Relaxed structures from a DFT study of C on O's site next to interstitial H in Ga2O3 (C2/m); at a 3-fold site of O

They can include metastable forms, forms that only their symmetry keeps from distorting, and reference structures, such as a clean host or a free molecule. Many lattices were held, and may come from another functional. Learned potentials proposed many of the starting structures, and made any amorphous part.

A supercell with the defect (1 C, 32 Ga, 1 H and 47 O atoms, charge +3), relaxed in r2SCAN:
81
Lattice="-7.5171 -1.5199 5.6388 -6.1283 7.5996 -0.0022 -4.7395 -7.5996 -5.6432" pbc="T T T"
O -8.871 -2.961 -5.195
Ga -6.931 -6.064 -4.557
Ga -6.91 -3.004 -4.542
O -5.029 -6.072 -4.266
O -11.19 -1.494 -4.283
Ga -4.003 -4.56 -3.988
Ga -10.142 0.007 -3.998
Ga -10.24 -3.023 -3.923
O -7.338 -4.549 -3.451
O -7.373 -7.571 -3.432
O -7.276 -1.5 -3.417
O -9.597 -0.024 -2.259
O -9.684 -6.095 -2.239
O -9.68 -3.056 -2.188
O -3.599 -1.487 -2.154
O -9.651 3.026 -2.21
Ga -6.804 -4.589 -1.703
Ga -12.989 -3.047 -1.664
Ga -6.796 -1.534 -1.669
Ga -12.973 -0.007 -1.671
Ga -6.82 1.539 -1.688
O -11.963 -4.564 -1.433
O -11.976 -1.533 -1.421
O -5.823 0.021 -1.363
O -11.948 1.497 -1.408
O -5.812 3.057 -1.411
O -5.833 -3.065 -1.345
Ga -10.057 -4.594 -1.075
Ga -3.936 -3.079 -1.073
Ga -10.074 -1.528 -1.103
Ga -10.054 1.492 -1.127
Ga -10.016 -7.596 -1.04
Ga -4.021 -0.178 -0.819
O -8.15 -4.626 -0.413
O -8.161 4.613 -0.413
O -14.284 -3.058 -0.329
O -8.107 -1.571 -0.301
O -14.274 -0.007 -0.34
O -2.103 0.016 -0.313
O -8.118 1.564 -0.307
O -10.164 -0.007 0.165
O -4.146 1.531 0.234
O -10.21 -6.074 0.324
O -16.333 -1.517 0.339
O -10.187 -3.014 0.366
O -4.13 -1.592 0.441
O -10.2 3.017 0.376
Ga -8.276 -0.008 0.844
Ga -8.298 -3.198 0.858
Ga -8.31 3.178 0.872
Ga -14.446 1.479 1.031
Ga -14.438 -1.514 1.054
Ga -8.348 6.098 1.12
O -12.516 -4.552 1.381
O -6.488 -3.055 1.444
O -12.521 -1.491 1.394
O -6.47 -0.012 1.419
O -12.532 1.51 1.391
O -6.473 3.02 1.386
Ga -11.482 0.011 1.518
Ga -11.528 -3.019 1.68
Ga -5.479 -1.547 1.733
Ga -5.441 1.511 1.652
Ga -11.541 3.033 1.699
O -8.724 -4.556 2.152
O -14.84 0.002 2.206
O -8.696 4.521 2.189
O -9.071 -1.139 2.447
O -9.057 1.147 2.435
C -9.908 0.009 2.757
O -11.089 3.034 3.491
O -11.034 6.082 3.451
H -10.068 0.017 3.835
Ga -14.348 3.063 3.903
Ga -8.198 -1.519 4.122
Ga -8.184 1.517 4.112
O -13.345 4.573 4.21
O -7.196 -0.006 4.306
Ga -11.423 4.608 4.623
Ga -11.536 1.723 4.822
O -9.607 1.523 5.317

A supercell with the defect (1 C, 32 Ga, 1 H and 47 O atoms, charge +3), relaxed in HSE06:
81
Lattice="-7.5171 -1.5199 5.6388 -6.1283 7.5996 -0.0022 -4.7395 -7.5996 -5.6432" pbc="T T T"
O -8.872 -2.963 -5.182
Ga -6.927 -6.062 -4.551
Ga -6.902 -3 -4.538
O -5.024 -6.071 -4.269
O -11.189 -1.494 -4.29
Ga -10.149 0.007 -4.007
Ga -10.251 -3.023 -3.924
O -7.348 -7.567 -3.425
O -7.308 -4.545 -3.449
O -7.246 -1.499 -3.414
O -9.622 -0.029 -2.269
O -9.712 -6.096 -2.241
O -9.715 -3.059 -2.188
O -9.677 3.021 -2.215
O -3.621 -1.489 -2.15
Ga -6.794 -4.589 -1.702
Ga -12.984 -3.052 -1.663
Ga -6.784 -1.533 -1.666
Ga -12.968 -0.008 -1.664
Ga -6.805 1.54 -1.684
O -11.977 -4.573 -1.425
O -11.985 -1.535 -1.416
O -5.819 0.022 -1.357
O -11.952 1.496 -1.403
O -5.812 3.06 -1.405
O -5.834 -3.065 -1.341
Ga -10.066 -4.599 -1.077
Ga -3.937 -3.084 -1.08
Ga -10.081 -1.53 -1.108
Ga -10.057 1.485 -1.14
Ga -10.023 -7.594 -1.039
Ga -4.023 -0.185 -0.805
O -8.151 -4.627 -0.428
O -8.163 4.609 -0.429
O -14.287 -3.058 -0.338
O -8.102 -1.572 -0.308
O -14.277 -0.007 -0.347
O -2.109 0.02 -0.314
O -8.116 1.561 -0.317
O -10.155 -0.009 0.158
O -4.152 1.532 0.247
O -10.206 -6.074 0.332
O -16.33 -1.519 0.347
O -10.178 -3.016 0.377
O -10.193 3.021 0.386
O -4.128 -1.584 0.456
Ga -8.289 -3.211 0.843
Ga -8.274 -0.009 0.833
Ga -8.307 3.189 0.859
Ga -14.436 1.472 1.034
Ga -14.43 -1.514 1.057
Ga -8.347 6.104 1.132
O -12.506 -4.548 1.379
O -6.48 -3.058 1.436
O -12.507 -1.489 1.387
O -6.473 -0.014 1.415
O -12.517 1.506 1.385
O -6.474 3.021 1.383
Ga -11.472 0.01 1.509
Ga -11.525 -6.079 1.645
Ga -11.525 -3.017 1.682
Ga -5.489 -1.548 1.731
Ga -5.454 1.51 1.652
Ga -11.54 3.03 1.701
O -8.69 -4.562 2.149
O -14.81 0 2.211
O -8.67 4.525 2.189
O -9.058 1.139 2.443
O -9.07 -1.127 2.456
C -9.901 0.011 2.749
O -11.064 6.086 3.45
O -11.117 3.039 3.496
H -10.084 0.02 3.824
Ga -14.338 3.067 3.9
Ga -8.206 -1.511 4.127
Ga -8.193 1.511 4.116
O -13.359 4.583 4.211
O -7.207 -0.004 4.319
Ga -11.428 4.615 4.621
Ga -11.542 1.732 4.836
O -9.614 1.523 5.315

A supercell with the defect (1 C, 32 Ga, 1 H and 47 O atoms, charge +3), relaxed in PBEsol:
81
Lattice="-7.5171 -1.5199 5.6388 -6.1283 7.5996 -0.0022 -4.7395 -7.5996 -5.6432" pbc="T T T"
O -8.872 -2.961 -5.194
Ga -6.929 -6.065 -4.553
Ga -6.907 -3.005 -4.539
O -5.026 -6.071 -4.264
O -11.188 -1.492 -4.287
Ga -4.002 -4.559 -3.988
Ga -10.142 0.008 -3.999
Ga -10.244 -3.022 -3.921
O -7.343 -4.549 -3.452
O -7.38 -7.57 -3.43
O -7.281 -1.501 -3.417
O -9.592 -0.025 -2.261
O -9.678 -6.094 -2.239
O -9.678 -3.056 -2.188
O -3.595 -1.486 -2.153
O -9.644 3.025 -2.211
Ga -6.802 -4.589 -1.707
Ga -12.99 -3.05 -1.667
Ga -6.792 -1.534 -1.671
Ga -12.972 -0.008 -1.67
Ga -6.817 1.54 -1.691
O -11.967 -4.566 -1.435
O -11.98 -1.535 -1.425
O -5.824 0.022 -1.365
O -11.95 1.497 -1.408
O -5.815 3.059 -1.413
O -5.834 -3.066 -1.345
Ga -10.06 -4.593 -1.077
Ga -3.938 -3.08 -1.078
Ga -10.077 -1.527 -1.107
Ga -10.056 1.49 -1.133
Ga -10.016 -7.595 -1.042
Ga -4.023 -0.179 -0.818
O -8.149 -4.627 -0.417
O -8.16 4.617 -0.415
O -14.284 -3.06 -0.329
O -8.103 -1.572 -0.302
O -14.274 -0.008 -0.339
O -2.104 0.02 -0.31
O -8.116 1.564 -0.308
O -10.162 -0.008 0.163
O -4.15 1.531 0.235
O -10.209 -6.073 0.324
O -16.332 -1.518 0.338
O -10.185 -3.013 0.366
O -4.13 -1.592 0.441
O -10.199 3.014 0.375
Ga -8.272 -0.008 0.841
Ga -8.292 -3.202 0.853
Ga -8.308 3.182 0.868
Ga -14.442 1.478 1.034
Ga -14.435 -1.515 1.057
Ga -8.348 6.099 1.127
O -12.511 -4.551 1.381
O -6.482 -3.058 1.444
O -12.519 -1.491 1.391
O -6.469 -0.014 1.421
O -12.529 1.508 1.39
O -6.472 3.022 1.387
Ga -11.48 0.01 1.528
Ga -11.527 -3.017 1.681
Ga -5.48 -1.548 1.734
Ga -5.445 1.511 1.655
Ga -11.539 3.029 1.702
O -8.729 -4.556 2.15
O -14.847 0.002 2.206
O -8.703 4.521 2.188
O -9.066 1.146 2.441
O -9.079 -1.138 2.454
C -9.907 0.01 2.757
O -11.026 6.082 3.45
O -11.083 3.033 3.493
H -10.086 0.018 3.85
Ga -14.347 3.066 3.899
Ga -8.198 -1.516 4.125
Ga -8.185 1.514 4.114
O -13.347 4.576 4.205
O -7.195 -0.005 4.31
Ga -11.424 4.609 4.62
Ga -11.541 1.724 4.824
O -9.608 1.52 5.319

A supercell with the defect (1 C, 32 Ga, 1 H and 47 O atoms, charge +3), relaxed in RPBE:
81
Lattice="-7.5171 -1.5199 5.6388 -6.1283 7.5996 -0.0022 -4.7395 -7.5996 -5.6432" pbc="T T T"
O -8.881 -2.963 -5.213
Ga -6.933 -6.068 -4.553
Ga -6.921 -3.011 -4.533
O -5.03 -6.071 -4.255
O -11.193 -1.491 -4.276
Ga -3.994 -4.559 -3.981
Ga -10.134 0.008 -3.988
Ga -10.234 -3.021 -3.918
O -7.426 -7.573 -3.433
O -7.398 -4.555 -3.45
O -7.338 -1.505 -3.412
O -9.546 -0.02 -2.256
O -9.624 -6.09 -2.245
O -9.621 -3.049 -2.195
O -3.544 -1.483 -2.165
O -9.596 3.029 -2.212
Ga -6.814 -4.588 -1.712
Ga -12.998 -3.047 -1.667
Ga -6.806 -1.536 -1.675
Ga -12.979 -0.007 -1.679
Ga -6.83 1.539 -1.697
O -11.951 -4.557 -1.454
O -5.83 -3.065 -1.358
O -11.973 -1.534 -1.44
O -5.822 0.02 -1.387
O -11.946 1.499 -1.424
O -5.81 3.056 -1.437
Ga -10 -7.596 -1.052
Ga -10.045 -4.586 -1.084
Ga -3.929 -3.076 -1.081
Ga -10.07 -1.524 -1.109
Ga -10.051 1.495 -1.129
Ga -4.016 -0.174 -0.841
O -8.138 -4.622 -0.396
O -8.15 4.618 -0.393
O -14.272 -3.06 -0.315
O -8.1 -1.569 -0.288
O -14.261 -0.007 -0.329
O -2.091 0.017 -0.31
O -8.109 1.564 -0.296
O -10.181 -0.005 0.171
O -4.152 1.529 0.211
O -10.221 -6.07 0.311
O -16.344 -1.517 0.327
O -10.2 -3.008 0.354
O -4.141 -1.597 0.422
O -10.21 3.006 0.365
Ga -8.308 -3.186 0.879
Ga -8.275 -0.006 0.854
Ga -8.316 3.168 0.891
Ga -14.457 1.487 1.042
Ga -14.45 -1.515 1.064
Ga -8.357 6.092 1.128
O -12.523 -4.556 1.392
O -12.535 -1.493 1.413
O -6.466 -0.009 1.436
O -12.545 1.514 1.409
O -6.471 3.02 1.399
O -6.492 -3.054 1.463
Ga -11.495 0.012 1.546
Ga -11.529 -3.021 1.68
Ga -5.472 -1.546 1.738
Ga -5.424 1.513 1.655
Ga -11.538 3.033 1.7
O -8.79 -4.543 2.163
O -14.901 0.006 2.208
O -8.755 4.511 2.197
O -9.09 -1.149 2.448
O -9.075 1.158 2.437
C -9.917 0.01 2.768
O -10.97 6.076 3.443
O -11.029 3.025 3.481
H -10.07 0.017 3.852
Ga -14.359 3.062 3.901
Ga -8.187 -1.524 4.121
Ga -8.172 1.52 4.112
O -13.332 4.566 4.191
O -7.179 -0.007 4.285
Ga -11.412 4.602 4.612
Ga -11.532 1.714 4.799
O -9.592 1.519 5.322
